Relaxed crystal structures

Ge2WSe7 (I4/mcm), relaxed in r2SCAN+rVV10:
{"group": "I4/mcm", "cell": {"a": 7.462, "c": 20.175}, "sites": [["Ge", "8g", 0, 0.5, 0.0847], ["W", "4b", 0, 0.5, 0.25], ["Se", "4c", 0, 0, 0], ["Se", "8h", 0.1977, 0.6977, 0], ["Se", "16l", 0.1667, 0.6667, 0.327]]}

Ge2WSe7 (C2), relaxed in r2SCAN+rVV10:
{"group": "C2", "cell": {"a": 6.62, "b": 11.315, "c": 28.021, "beta": 86.28}, "sites": [["W", "2a", 0, 0.0399, 0], ["W", "2a", 0, 0.54, 0], ["W", "4c", 0.2504, 0.2896, 0], ["Se", "4c", -0.0172, 0.207, 0.0596], ["Se", "4c", 0.4836, 0.2068, 0.0599], ["Se", "4c", 0.234, 0.4565, 0.0596], ["Se", "4c", 0.734, 0.4573, 0.0596], ["Se", "4c", 0.6109, 0.0336, 0.1847], ["Se", "4c", 0.1271, 0.1994, 0.1838], ["Se", "4c", 0.1245, 0.8643, 0.1836], ["Ge", "4c", -0.0541, 0.3621, 0.217], ["Ge", "4c", -0.0546, 0.703, 0.2186], ["Se", "4c", -0.0669, 0.3837, 0.301], ["Se", "4c", 0.928, 0.6856, 0.3027], ["Se", "4c", -0.1095, 0.1908, 0.3318], ["Se", "4c", 0.8945, 0.8815, 0.3308], ["Ge", "4c", 0.0305, 0.2088, 0.4085], ["Ge", "4c", 0.031, 0.8657, 0.408], ["Se", "4c", 0.8593, 0.037, 0.4408], ["Se", "4c", 0.356, 0.1984, 0.441], ["Se", "4c", 0.3555, 0.8763, 0.4412]]}

Ge2WSe7 (P2), relaxed in r2SCAN+rVV10:
{"group": "P2", "cell": {"a": 9.915, "b": 5.684, "c": 27.991, "beta": 89.99}, "sites": [["W", "1b", 0, 0, 0.5], ["W", "1d", 0.5, 0.4989, 0.5], ["W", "2e", 0.3331, -0.001, 0.5006], ["W", "2e", 0.1669, 0.4991, 0.5004], ["Se", "2e", 0.0016, 0.3343, 0.4405], ["Se", "2e", 0.333, 0.3321, 0.4406], ["Se", "2e", 0.6655, 0.3341, 0.4401], ["Se", "2e", 0.1673, 0.833, 0.4406], ["Se", "2e", 0.4983, 0.8325, 0.4406], ["Se", "2e", 0.8346, 0.8325, 0.4402], ["Se", "1a", 0, 0.5847, 0], ["Se", "1c", 0.5, 0.578, 0], ["Se", "2e", 0.25, 0.0813, -0.0003], ["Ge", "2e", 0.1248, 0.3318, 0.0509], ["Ge", "2e", 0.3751, -0.1691, 0.0509], ["Se", "2e", 0.25, 0.5814, 0.1023], ["Se", "2e", -0.0008, 0.0819, 0.1018], ["Se", "2e", 0.5007, 0.0809, 0.1018], ["Se", "2e", 0.7499, 0.5815, 0.1], ["Ge", "2e", 0.627, -0.1719, 0.1521], ["Ge", "2e", 0.8728, 0.3348, 0.1521], ["Se", "2e", -0.0143, 0.5793, 0.2076], ["Se", "2e", 0.514, 0.5837, 0.2077], ["Se", "2e", 0.25, 0.0811, 0.1963], ["Se", "2e", 0.7499, 0.0815, 0.2029], ["Ge", "2e", 0.1249, 0.3169, 0.2503], ["Ge", "2e", 0.3748, -0.1541, 0.2504], ["Se", "2e", 0.25, 0.5806, 0.3006], ["Se", "2e", 0.0249, 0.0564, 0.3076], ["Se", "2e", 0.4749, 0.1043, 0.3081], ["Se", "2e", 0.6759, -0.0833, 0.331], ["Se", "2e", 0.8242, 0.2415, 0.3316]]}

Ge2WSe7 (C2/m), relaxed in r2SCAN+rVV10:
{"group": "C2/m", "cell": {"a": 6.447, "b": 11.842, "c": 12.963, "beta": 100.37}, "sites": [["W", "4g", 0, 0.1165, 0], ["Se", "4i", 0.3506, 0, 0.0642], ["Se", "4i", 0.0335, 0, 0.1641], ["Se", "8j", 0.2085, 0.2941, 0.102], ["Ge", "8j", 0.276, 0.3299, 0.2883], ["Se", "8j", 0.1309, 0.1814, 0.3759], ["Se", "4i", 0.6284, 0, 0.3477]]}

Ge2WSe7 (P2), relaxed in r2SCAN+rVV10:
{"group": "P2", "cell": {"a": 6.391, "b": 5.777, "c": 29.937, "beta": 86.77}, "sites": [["W", "1b", 0, -0.0033, 0.5], ["W", "1d", 0.5, 0, 0.5], ["W", "2e", 0.251, 0.4987, 0.5], ["Se", "2e", 0.0143, 0.3282, 0.4442], ["Se", "2e", 0.5149, 0.3297, 0.4436], ["Se", "2e", 0.2657, 0.8299, 0.4441], ["Se", "2e", 0.7643, 0.8293, 0.4437], ["Se", "1a", 0, 0.3292, 0], ["Se", "1c", 0.5, 0.8457, 0], ["Ge", "2e", 0.7404, 0.0874, 0.0364], ["Se", "2e", 0.952, 0.8379, 0.0769], ["Se", "2e", 0.5074, 0.3369, 0.0769], ["Ge", "2e", 0.7191, 0.5874, 0.1172], ["Se", "2e", -0.0395, 0.3467, 0.1536], ["Se", "2e", 0.4584, 0.828, 0.1537], ["Ge", "2e", 0.1997, 0.5874, 0.1907], ["Se", "2e", 0.421, 0.326, 0.2272], ["Se", "2e", -0.0411, 0.849, 0.2271], ["Ge", "2e", 0.1786, 0.0875, 0.2687], ["Se", "2e", 0.3966, 0.8301, 0.307], ["Se", "2e", -0.0601, 0.3454, 0.3068], ["Se", "2e", 0.157, 0.5874, 0.3477]]}

Ge2WSe7 (P2), relaxed in r2SCAN+rVV10:
{"group": "P2", "cell": {"a": 5.83, "b": 6.399, "c": 57.04, "beta": 90.04}, "sites": [["Se", "1a", 0, 0.227, 0], ["Se", "1c", 0.5, 0.783, 0], ["Ge", "2e", 0.7501, 0.005, 0.0209], ["Se", "2e", 0.9898, 0.755, 0.0399], ["Se", "2e", 0.5107, 0.255, 0.0399], ["Ge", "2e", 0.7504, 0.505, 0.0589], ["Se", "2e", 0.0005, 0.283, 0.0799], ["Se", "2e", 0.5005, 0.727, 0.0798], ["Ge", "2e", 0.2506, 0.5051, 0.1008], ["Se", "2e", 0.4902, 0.2551, 0.1198], ["Se", "2e", 0.0112, 0.7552, 0.1197], ["Ge", "2e", 0.2508, 0.005, 0.1388], ["Se", "2e", 0.5012, 0.7829, 0.1596], ["Se", "2e", 0.0011, 0.2269, 0.1597], ["Ge", "2e", 0.7515, 0.0043, 0.1806], ["Se", "2e", 0.9918, 0.7534, 0.1994], ["Se", "2e", 0.5127, 0.2535, 0.1998], ["Ge", "2e", 0.7527, 0.5045, 0.2186], ["Se", "2e", -0.0004, 0.2833, 0.2401], ["Se", "2e", 0.5005, 0.7266, 0.2392], ["Ge", "2e", 0.2464, 0.5108, 0.2606], ["Se", "2e", 0.4736, 0.2775, 0.2832], ["Se", "2e", 0.0088, 0.7817, 0.2761], ["Ge", "2e", 0.248, 0.0026, 0.2994], ["Se", "2e", 0.5642, 0.7982, 0.3133], ["Se", "2e", -0.0082, 0.1079, 0.33], ["Se", "2e", 0.251, 0.2599, 0.3565], ["Se", "2e", 0.4729, 0.787, 0.3535], ["Se", "2e", 0.1252, 0.6131, 0.3547], ["Se", "2e", 0.8364, 0.1747, 0.4128], ["Se", "2e", 0.836, 0.6747, 0.4129], ["Se", "2e", 0.3369, -0.0755, 0.4129], ["Se", "2e", 0.3384, 0.4248, 0.4131], ["W", "2e", 0.167, 0.1745, 0.4421], ["W", "2e", 0.167, 0.6748, 0.4422], ["W", "2e", 0.6675, -0.0752, 0.4422], ["W", "2e", 0.6682, 0.4245, 0.4423], ["Se", "2e", 0.8377, 0.1744, 0.4715], ["Se", "2e", 0.8374, 0.6749, 0.4716], ["Se", "2e", 0.337, -0.0753, 0.4715], ["Se", "2e", 0.3371, 0.4245, 0.4715]]}

Ge2WSe7 (C2), relaxed in r2SCAN+rVV10:
{"group": "C2", "cell": {"a": 6.514, "b": 11.31, "c": 30.242, "beta": 80.73}, "sites": [["W", "2a", 0, -0.0001, 0], ["W", "2a", 0, 0.5, 0], ["W", "4c", 0.2504, 0.2498, -0.0003], ["Se", "4c", -0.0412, 0.1667, 0.0563], ["Se", "4c", 0.457, 0.1667, 0.0562], ["Se", "4c", 0.2082, 0.4157, 0.056], ["Se", "4c", 0.7077, 0.4167, 0.0565], ["Se", "4c", 0.638, 0.0602, 0.1599], ["Se", "4c", 0.1564, 0.2258, 0.1771], ["Se", "4c", 0.1323, 0.9006, 0.1923], ["Ge", "4c", -0.0146, 0.3996, 0.2049], ["Ge", "4c", -0.0218, 0.7113, 0.2067], ["Se", "4c", 0.0486, 0.4498, 0.2775], ["Se", "4c", 0.8966, 0.639, 0.2823], ["Se", "4c", 0.845, 0.096, 0.3408], ["Se", "4c", -0.0153, 0.9033, 0.336], ["Ge", "4c", -0.0909, 0.1458, 0.4132], ["Ge", "4c", -0.0854, 0.8354, 0.4122], ["Se", "4c", 0.7604, -0.0126, 0.4594], ["Se", "4c", 0.261, 0.1465, 0.427], ["Se", "4c", 0.242, 0.8216, 0.4393]]}

Ge2WSe7 (P2), relaxed in r2SCAN:
{"group": "P2", "cell": {"a": 9.918, "b": 5.758, "c": 29.476, "beta": 90.03}, "sites": [["W", "1b", 0, 0, 0.5], ["W", "1d", 0.5, 0.4997, 0.5], ["W", "2e", 0.3332, -0.0001, 0.5003], ["W", "2e", 0.1668, 0.4998, 0.5002], ["Se", "2e", 0.0007, 0.3334, 0.4437], ["Se", "2e", 0.3331, 0.3324, 0.4437], ["Se", "2e", 0.6662, 0.3335, 0.4435], ["Se", "2e", 0.1669, 0.8329, 0.4437], ["Se", "2e", 0.499, 0.8327, 0.4437], ["Se", "2e", 0.8337, 0.8324, 0.4435], ["Se", "1a", 0, 0.5779, 0], ["Se", "1c", 0.5, 0.5861, 0], ["Se", "2e", 0.25, 0.0821, 0.0014], ["Ge", "2e", 0.1245, 0.3324, 0.0494], ["Ge", "2e", 0.3756, -0.1683, 0.0494], ["Se", "2e", 0.2501, 0.5821, 0.0975], ["Se", "2e", 0, 0.0889, 0.0989], ["Se", "2e", 0.5003, 0.0752, 0.0989], ["Se", "2e", 0.75, 0.5821, 0.0989], ["Ge", "2e", 0.6265, -0.1707, 0.1477], ["Ge", "2e", 0.8738, 0.3349, 0.1477], ["Se", "2e", -0.0118, 0.5752, 0.2003], ["Se", "2e", 0.5125, 0.5891, 0.2005], ["Se", "2e", 0.2504, 0.0819, 0.1933], ["Se", "2e", 0.7502, 0.0822, 0.1954], ["Ge", "2e", 0.1237, 0.32, 0.2435], ["Ge", "2e", 0.3769, -0.1559, 0.2436], ["Se", "2e", 0.2505, 0.5815, 0.2904], ["Se", "2e", 0.0242, 0.0574, 0.2969], ["Se", "2e", 0.4765, 0.1054, 0.2973], ["Se", "2e", 0.6693, -0.066, 0.3305], ["Se", "2e", 0.8317, 0.2257, 0.3308]]}

Ge2WSe7 (Pc), relaxed in r2SCAN+rVV10:
{"group": "Pc", "cell": {"a": 6.423, "b": 31.076, "c": 6.567, "beta": 119.88}, "sites": [["Ge", "2a", 0, 0.0816, 0], ["Ge", "2a", 0.0597, 0.2583, 0.6225], ["Ge", "2a", 0.3681, 0.2607, 0.2701], ["Ge", "2a", 0.5056, 0.0815, 0.0078], ["W", "2a", 0.4751, 0.4998, 0.6716], ["W", "2a", 0.9748, 0.5, 0.1705], ["Se", "2a", 0.0544, 0.2244, 0.9412], ["Se", "2a", 0.0984, 0.0835, 0.6933], ["Se", "2a", 0.1211, 0.3341, 0.7009], ["Se", "2a", 0.1397, 0.4459, 0.5019], ["Se", "2a", 0.1403, 0.4458, 1.0025], ["Se", "2a", 0.3314, 0.3374, 0.278], ["Se", "2a", 0.3725, 0.2249, 0.5903], ["Se", "2a", 0.4072, 0.0818, 0.3146], ["Se", "2a", 0.4746, 0.3413, 0.6832], ["Se", "2a", 0.6406, 0.4458, 0.503], ["Se", "2a", 0.6404, 0.4458, 1.0042], ["Se", "2a", 0.7172, 0.2385, 0.264], ["Se", "2a", 0.7564, 0.1382, 0.0113], ["Se", "2a", 0.751, 0.0245, -0.0005]]}

Ge2WSe7 (Pc), relaxed in r2SCAN:
{"group": "Pc", "cell": {"a": 6.453, "b": 32.648, "c": 6.62, "beta": 119.68}, "sites": [["Ge", "2a", 0, 0.0825, 0], ["Ge", "2a", 0.0526, 0.2611, 0.6287], ["Ge", "2a", 0.3641, 0.263, 0.2762], ["Ge", "2a", 0.5044, 0.0824, 0.0045], ["W", "2a", 0.4452, 0.4999, 0.6661], ["W", "2a", 0.9451, 0.5, 0.1658], ["Se", "2a", 0.0513, 0.2291, 0.9485], ["Se", "2a", 0.0986, 0.0844, 0.6959], ["Se", "2a", 0.0989, 0.3338, 0.6875], ["Se", "2a", 0.1101, 0.4487, 0.4971], ["Se", "2a", 0.1106, 0.4487, -0.0025], ["Se", "2a", 0.3232, 0.3362, 0.2758], ["Se", "2a", 0.368, 0.2305, 0.5979], ["Se", "2a", 0.4058, 0.0812, 0.3088], ["Se", "2a", 0.4507, 0.3424, 0.6725], ["Se", "2a", 0.6106, 0.4486, 0.4974], ["Se", "2a", 0.6105, 0.4486, -0.0019], ["Se", "2a", 0.7133, 0.2395, 0.2795], ["Se", "2a", 0.7559, 0.1365, 0.01], ["Se", "2a", 0.7492, 0.0283, -0.0043]]}

Ge2WSe7 (P1), relaxed in r2SCAN+rVV10:
{"group": "P1", "cell": {"a": 6.6, "b": 6.606, "c": 27.794, "alpha": 87.22, "beta": 83.03, "gamma": 59.97}, "sites": [["Ge", "1a", 0.9888, 0.0506, 0.2774], ["Ge", "1a", 0.1363, 0.9044, 0.7227], ["Ge", "1a", 0.1012, 0.6921, 0.1689], ["Ge", "1a", 1.0236, 0.2651, 0.8302], ["Ge", "1a", 0.2242, 0.2897, 0.9389], ["Ge", "1a", 0.8998, 0.668, 0.0603], ["Ge", "1a", 0.3218, 0.3927, 0.2803], ["Ge", "1a", 0.8045, 0.5628, 0.7181], ["Se", "1a", 0.1639, 0.5598, 0.6925], ["Se", "1a", 0.9622, 0.3978, 0.3061], ["Se", "1a", 0.0577, 0.0544, 0.1921], ["Se", "1a", 1.0674, 0.9015, 0.808], ["Se", "1a", 0.2205, 0.6489, 0.9451], ["Se", "1a", 0.9039, 0.3087, 0.0542], ["Se", "1a", 0.2456, 0.6338, 0.0853], ["Se", "1a", 0.8777, 0.3258, 0.9138], ["Se", "1a", 0.2863, 0.081, 0.0131], ["Se", "1a", 0.8378, 0.8766, 0.986], ["Se", "1a", 0.3807, 0.2731, 0.8155], ["Se", "1a", 0.7447, 0.6831, 0.1836], ["Se", "1a", 0.276, 0.7302, 0.3182], ["Se", "1a", 0.8499, 0.2227, 0.6814], ["Se", "1a", 0.4888, 0.887, 0.6847], ["Se", "1a", 0.6338, 0.0693, 0.3146], ["Se", "1a", 0.4268, 0.3599, 0.1964], ["Se", "1a", 0.7002, 0.5971, 0.8021], ["Se", "1a", 0.5442, 0.0404, 0.8828], ["Se", "1a", 0.5799, 0.9162, 0.1164], ["W", "1a", 1.0821, 0.2434, 0.5001], ["W", "1a", 0.5829, 0.2428, 0.5], ["W", "1a", 1.0849, 0.7422, 0.5], ["W", "1a", 0.5833, 0.7439, 0.5001], ["Se", "1a", 0.2824, 0.4051, 0.4395], ["Se", "1a", 0.7811, 0.4064, 0.4398], ["Se", "1a", 0.2832, 0.9068, 0.4397], ["Se", "1a", 0.7846, 0.9046, 0.4397], ["Se", "1a", 0.2168, 0.4128, 0.5604], ["Se", "1a", 0.715, 0.4153, 0.5603], ["Se", "1a", 0.2172, 0.9139, 0.5605], ["Se", "1a", 0.7191, 0.9137, 0.5603]]}
